Relaxed structures from a DFT study of gaseous ZrEtCl2; name: dichloro(ethyl)zirconium

They can include metastable forms and fragments. An ion may have rearranged or come apart. Learned potentials proposed many of the starting structures.

The neutral form of ZrEtCl2 (2 C, 2 Cl, 5 H and 1 Zr atoms, doublet), relaxed in ωB97X-D3(BJ):
10
pbc="F F F"
Zr 0.812 0.975 -0.758
C -0.375 -0.403 1.066
C -0.54 -0.708 -0.415
H 0.097 -1.202 1.637
H 0.321 0.484 1.28
H -1.294 -0.093 1.563
H -1.561 -0.582 -0.772
H -0.161 -1.689 -0.699
Cl -0.284 2.904 -1.536
Cl 2.985 0.315 -1.366

The cation of ZrEtCl2 (2 C, 2 Cl, 5 H and 1 Zr atoms, charge +1, singlet), relaxed in ωB97X-D3(BJ):
10
pbc="F F F"
Zr 0.878 1.085 -0.361
C -0.497 -0.561 0.974
C -0.431 -0.571 -0.546
H -0.066 -1.446 1.441
H 0.116 0.28 1.471
H -1.49 -0.36 1.373
H -1.382 -0.345 -1.029
H 0.025 -1.47 -0.961
Cl -0.103 2.918 -1.287
Cl 2.949 0.47 -1.075

The anion of ZrEtCl2 (2 C, 2 Cl, 5 H and 1 Zr atoms, charge -1, singlet), relaxed in ωB97X-D3(BJ):
10
pbc="F F F"
Zr 1.334 -1.088 0.648
C -1.133 0.447 -0.75
C -0.005 0.66 0.267
H -1.764 1.336 -0.899
H -0.731 0.168 -1.731
H -1.793 -0.37 -0.441
H -0.415 0.941 1.251
H 0.655 1.483 -0.051
Cl 3.009 -0.465 2.281
Cl 0.844 -3.112 -0.576
